Relaxed structures: Al0.375Ga0.625N/In0.125Al0.875N on In0.125Al0.875N(0001)

Each layer is strained to the substrate's lattice, and an alloy is one quasirandom cell.

A superlattice of the two layers (Al28Ga16In4N48), relaxed in r2SCAN:
96
Lattice="6.314 0 0 -3.157 5.4681 0 0 0 30.5279" pbc="T T T"
N 1.554 0.907 0.629
N 4.76 0.907 0.625
N 3.158 3.642 0.561
N 0 3.597 0.841
Ga 3.159 1.818 1.248
Al -0.001 1.785 1.283
Ga -1.601 4.55 1.315
Ga 1.601 4.551 1.311
N -0.002 1.833 3.188
N 3.16 1.817 3.2
N -1.558 4.525 3.261
N 1.559 4.528 3.252
Ga 1.576 0.905 3.836
Ga 4.739 0.902 3.847
Al 0.004 3.622 3.817
Ga 3.155 3.631 3.871
N 0.038 3.653 5.73
N 1.583 0.908 5.775
N 4.734 0.867 5.796
N 3.124 3.652 5.816
Ga 0 1.822 6.394
Ga 3.16 1.812 6.423
Ga -1.566 4.547 6.392
Al 1.571 4.548 6.39
N 0.001 1.783 8.339
N -1.606 4.576 8.344
N 1.606 4.576 8.287
N 3.157 1.816 8.381
Al 1.573 0.911 8.929
Al 4.741 0.904 8.918
Ga 0.005 3.642 8.926
Al 3.151 3.65 8.897
N 1.535 0.934 10.82
N 4.778 0.93 10.813
N 3.153 3.657 10.777
N 0.002 3.608 10.867
Ga 3.157 1.831 11.41
Ga -1.587 4.559 11.444
Al -0.001 1.824 11.462
Ga 1.585 4.56 11.45
N 3.157 1.843 13.346
N -0.001 1.873 13.376
N -1.555 4.541 13.393
N 1.554 4.541 13.396
Ga 1.595 0.917 13.983
Ga 4.718 0.918 13.986
Ga 3.157 3.648 14.027
Al -0.001 3.671 13.996
N 1.711 0.86 15.915
N 4.602 0.861 15.917
N -0.001 3.802 15.892
N 3.157 3.645 15.997
Al -1.582 4.583 16.536
Al 1.581 4.583 16.536
In 0 1.828 16.579
Al 3.157 1.823 16.584
N -1.7 4.648 18.426
N 1.7 4.648 18.426
N 3.156 1.827 18.523
N 0 1.696 18.681
Al 3.157 3.671 19.088
Al 1.587 0.903 19.162
Al 4.726 0.903 19.162
In 0 3.702 19.185
N 3.157 3.652 21.012
N 1.589 0.895 21.069
N 4.725 0.895 21.069
N 0 3.646 21.292
Al 3.157 1.83 21.633
Al 0 1.793 21.688
Al -1.604 4.557 21.698
Al 1.603 4.557 21.697
N 3.157 1.839 23.518
N 0 1.808 23.592
N -1.605 4.557 23.57
N 1.605 4.557 23.57
Al 1.603 0.907 24.124
Al 4.71 0.907 24.124
Al 0 3.667 24.11
Al 3.157 3.637 24.165
N 1.716 0.852 25.985
N 4.597 0.852 25.986
N 0 3.794 26.003
N 3.157 3.633 26.065
Al -1.584 4.577 26.625
Al 1.584 4.577 26.625
In 0 1.812 26.656
Al 3.157 1.811 26.672
N -1.701 4.641 28.516
N 1.701 4.641 28.516
N 3.157 1.818 28.611
N 0 1.686 28.754
Al 1.584 0.897 29.249
Al 4.73 0.897 29.247
Al 3.157 3.662 29.17
In -0.001 3.69 29.268

A superlattice of the two layers (Al29Ga16In3N48), relaxed in r2SCAN:
96
Lattice="6.314 0 0 -3.157 5.4681 0 0 0 30.5279" pbc="T T T"
N -0.002 1.838 0.643
N 3.16 1.821 0.602
N -1.559 4.529 0.663
N 1.561 4.532 0.654
Al 0.004 3.635 1.248
Ga 1.582 0.906 1.266
Ga 4.733 0.902 1.276
Ga 3.155 3.633 1.293
N 1.586 0.908 3.209
N 4.732 0.867 3.23
N 0.037 3.658 3.166
N 3.124 3.652 3.244
Ga 0.001 1.822 3.825
Ga -1.568 4.547 3.83
Al 1.573 4.548 3.828
Ga 3.16 1.814 3.862
N 1.609 4.572 5.731
N 0.002 1.779 5.779
N 3.158 1.815 5.826
N -1.607 4.573 5.789
Al 1.575 0.908 6.377
Al 4.742 0.901 6.364
Ga 0.006 3.64 6.37
Al 3.152 3.647 6.354
N 3.154 3.651 8.243
N 1.539 0.927 8.274
N 4.776 0.924 8.264
N 0.002 3.604 8.315
Al -0.001 1.818 8.908
Ga 3.16 1.821 8.88
Ga -1.58 4.554 8.912
Ga 1.58 4.557 8.914
N 3.161 1.824 10.828
N -0.003 1.864 10.815
N -1.543 4.533 10.874
N 1.544 4.536 10.869
Ga 1.577 0.917 11.454
Ga 4.738 0.915 11.467
Al 0.003 3.639 11.479
Ga 3.155 3.641 11.479
N 1.588 0.921 13.399
N 4.729 0.881 13.421
N 0.038 3.664 13.403
N 3.125 3.655 13.429
Ga 0 1.81 14.034
Ga -1.587 4.566 14.027
Al 1.592 4.567 14.024
Ga 3.159 1.823 14.073
N 1.702 4.634 15.909
N 0.002 1.682 15.974
N -1.699 4.634 15.971
N 3.157 1.824 16.059
Al 1.568 0.909 16.618
Al 4.748 0.901 16.605
In 0.01 3.653 16.635
Al 3.151 3.666 16.595
N 1.569 0.913 18.533
N 4.742 0.909 18.525
N 3.151 3.658 18.508
N -0.001 3.648 18.753
Al 3.156 1.833 19.098
Al -0.003 1.806 19.186
Al -1.604 4.568 19.164
Al 1.599 4.568 19.17
N 3.156 1.839 20.993
N -1.603 4.566 21.045
N 1.599 4.566 21.049
N -0.003 1.816 21.086
Al 1.603 0.912 21.612
Al 4.707 0.913 21.615
Al 3.155 3.642 21.639
Al -0.003 3.676 21.601
N 1.714 0.856 23.478
N 4.596 0.857 23.48
N 3.155 3.637 23.545
N -0.002 3.797 23.499
Al -1.589 4.58 24.117
Al 1.585 4.58 24.117
In -0.001 1.814 24.161
Al 3.155 1.818 24.166
N -1.708 4.644 26.012
N 1.705 4.643 26.012
N 3.155 1.823 26.112
N -0.001 1.687 26.267
Al 3.156 3.666 26.689
Al 1.586 0.896 26.756
Al 4.725 0.896 26.754
In -0.002 3.698 26.76
N 3.157 3.646 28.627
N 1.589 0.886 28.668
N 4.724 0.886 28.665
N -0.001 3.641 28.868
Al 3.158 1.817 29.237
Al -0.002 1.791 29.273
Al -1.594 4.55 29.306
Al 1.593 4.551 29.302
